Relaxed surfaces of SeBi3Sc4 (R-3m)

Miller indices refer to the conventional cell with roughly a = 4.2 Å, c = 40.5 Å. A slab's termination, or an adsorbate's site, needn't be the most stable one. Unless it was free, the lattice is the bulk crystal's, which may come from another functional.

A (01-18) slab (12 Bi, 16 Sc and 4 Se atoms), relaxed in r2SCAN with the first 16 atoms held:
32
Lattice="4.1446 0 0 0 16.6514 0 0 0 23.955" pbc="T T F"
Sc 2.072 10.306 10.387
Bi 0 12.447 10.429
Bi 0 0.073 10.509
Se 0 8.398 10.509
Sc 2.072 14.581 10.466
Sc 2.072 2.216 10.552
Bi 0 4.35 10.589
Sc 2.072 6.491 10.631
Sc 0 8.243 13.324
Se 2.072 6.335 13.446
Bi 2.072 10.384 13.366
Sc 0 12.518 13.403
Bi 2.072 14.661 13.446
Sc 0 0.153 13.489
Bi 2.072 2.286 13.526
Sc 0 4.427 13.568
Bi 2.072 14.508 7.276
Bi 2.072 2.165 7.377
Bi 2.072 6.423 7.419
Sc 0 0.032 7.632
Se 2.072 10.4 7.578
Sc 0 12.395 7.628
Sc 0 4.284 7.726
Sc 0 8.459 7.893
Sc 2.072 6.275 16.062
Sc 2.072 10.45 16.229
Sc 2.072 2.339 16.327
Sc 2.072 14.702 16.323
Se 0 4.334 16.377
Bi 0 8.311 16.536
Bi 0 12.568 16.578
Bi 0 0.226 16.679

A (0 1 -1 11) slab (24 Bi, 32 Sc and 8 Se atoms), relaxed in r2SCAN:
64
Lattice="8.2893 0 0 2.0723 18.9438 0 0 0 25.2267" pbc="T T F"
Se 8.285 0.308 7.548
Bi 4.143 4.008 7.749
Bi 8.293 4.393 7.806
Sc 1.78 2.205 8.036
Sc 6.509 2.212 8.037
Bi 4.155 8.427 8.39
Bi 8.28 8.353 8.418
Sc 2.167 6.271 8.536
Sc 6.121 6.265 8.525
Sc 2.045 10.445 9.047
Bi 8.282 12.575 9.145
Sc 6.242 10.416 9.229
Bi 4.149 12.552 9.151
Sc 2.08 14.47 10.037
Sc 6.208 14.446 10.061
Se 4.157 16.373 10.142
Se 8.276 16.371 10.143
Sc 2.068 18.373 10.126
Sc 6.219 18.117 10.592
Bi 2.125 1.439 10.763
Bi 6.163 1.445 10.763
Sc 4.138 3.652 10.851
Sc 8.297 3.662 10.924
Bi 6.215 5.75 11.369
Bi 2.075 5.753 11.383
Sc 4.158 7.893 11.461
Sc 8.277 7.899 11.458
Bi 2.075 9.995 11.843
Bi 6.216 9.957 12.087
Sc 4.156 12.107 12.277
Sc 8.281 12.105 12.276
Se 2.072 13.958 12.599
Se 6.218 13.955 12.628
Sc 4.134 15.806 12.949
Sc 8.298 15.808 12.95
Bi 2.073 17.956 13.139
Bi 6.215 17.918 13.384
Sc 2.058 1.076 13.766
Sc 6.23 1.07 13.769
Bi 4.142 3.216 13.844
Bi 8.291 3.219 13.858
Sc 6.209 5.307 14.303
Sc 2.079 5.317 14.376
Bi 4.092 7.531 14.464
Bi 8.343 7.524 14.464
Sc 2.071 9.796 14.635
Sc 6.221 9.54 15.101
Se 4.132 11.54 15.085
Se 8.302 11.541 15.083
Sc 6.209 13.443 15.19
Sc 2.082 13.467 15.166
Sc 2.047 17.497 15.998
Bi 8.297 15.337 16.082
Bi 4.14 15.361 16.076
Sc 6.245 17.468 16.18
Sc 4.05 2.698 16.69
Sc 8.385 2.705 16.701
Bi 2.062 0.542 16.836
Bi 6.227 0.616 16.809
Sc 4.437 6.764 17.191
Sc 7.997 6.757 17.19
Bi 6.213 4.576 17.421
Bi 2.074 4.961 17.478
Se 6.222 8.661 17.679

A (01-15) slab (24 Bi, 32 Sc and 8 Se atoms), relaxed in r2SCAN:
64
Lattice="8.2893 0 0 2.0723 14.8809 0 0 0 28.0462" pbc="T T F"
Se 2.069 14.531 7.699
Bi 6.215 11.018 8.051
Bi 2.076 10.648 8.181
Sc 3.891 12.789 8.373
Sc 8.543 12.783 8.371
Bi 6.224 6.638 8.814
Bi 2.066 6.705 8.782
Sc 4.244 8.784 8.813
Sc 8.19 8.795 8.815
Bi 2.117 2.51 9.632
Bi 6.172 2.537 9.64
Sc 4.116 4.701 9.624
Sc 8.32 4.666 9.598
Sc 8.278 0.556 10.251
Sc 4.153 0.548 10.552
Se 4.147 13.461 10.897
Se 8.287 13.459 10.895
Sc 6.216 11.566 11.224
Sc 2.073 11.565 11.315
Bi 4.152 9.458 11.595
Bi 8.282 9.459 11.597
Sc 2.073 7.325 11.803
Sc 6.216 7.344 11.891
Bi 8.289 5.283 12.428
Bi 4.145 5.289 12.453
Sc 2.066 3.151 12.662
Sc 6.223 3.152 12.667
Bi 8.288 1.096 13.205
Bi 4.146 1.114 13.34
Sc 4.128 13.841 13.598
Sc 8.306 13.84 13.596
Se 6.217 11.996 13.984
Se 2.072 11.994 14.062
Sc 4.162 10.149 14.448
Sc 8.272 10.15 14.45
Bi 2.071 7.995 14.706
Bi 6.218 8.013 14.842
Sc 4.151 5.958 15.384
Sc 8.283 5.957 15.379
Bi 2.072 3.82 15.593
Bi 6.218 3.826 15.618
Sc 4.144 1.785 16.243
Sc 8.29 1.765 16.155
Bi 8.297 14.531 16.449
Bi 4.137 14.532 16.452
Sc 6.216 12.425 16.731
Sc 2.074 12.424 16.822
Se 4.143 10.529 17.149
Se 8.291 10.531 17.151
Sc 2.064 8.561 17.494
Sc 6.228 8.553 17.795
Sc 2.101 4.409 18.422
Sc 6.187 4.443 18.449
Bi 4.1 6.6 18.414
Bi 8.334 6.573 18.406
Sc 1.973 0.325 19.233
Sc 6.316 0.314 19.231
Bi 8.282 2.471 19.233
Bi 4.151 2.404 19.264
Sc 4.399 11.201 19.673
Sc 8.036 11.207 19.675
Bi 6.214 13.342 19.865
Bi 2.074 12.972 19.996
Se 6.221 9.459 20.347

A (0 1 -1 11) slab (12 Bi, 16 Sc and 4 Se atoms), relaxed in r2SCAN with the first 12 atoms held:
32
Lattice="4.1446 0 0 2.0723 18.9438 0 0 0 25.0513" pbc="T T F"
Bi 2.072 1.519 10.58
Sc 4.145 3.621 10.948
Bi 2.072 5.731 11.323
Sc 4.145 7.842 11.698
Bi 2.072 9.944 12.065
Sc 4.145 12.053 12.438
Se 2.072 13.956 12.613
Sc 4.145 15.86 12.789
Bi 2.072 17.969 13.162
Sc 2.072 1.127 13.529
Bi 4.145 3.238 13.904
Sc 2.072 5.348 14.279
Se 4.145 0.139 7.547
Sc 2.072 1.849 7.782
Bi 4.145 4.088 7.833
Sc 2.072 6.145 8.47
Bi 4.145 8.303 8.582
Sc 2.072 10.336 9.227
Bi 4.145 12.473 9.263
Sc 2.072 14.408 10.033
Se 4.145 16.346 10.054
Sc 2.072 18.322 10.081
Bi 4.145 7.548 14.709
Sc 2.072 9.757 14.868
Se 4.145 11.558 15.22
Sc 2.072 13.456 15.177
Bi 4.145 15.369 15.986
Sc 2.072 17.447 15.979
Bi 2.072 0.511 16.681
Sc 4.145 2.543 16.698
Sc 4.145 6.46 17.309
Bi 2.072 4.568 17.514
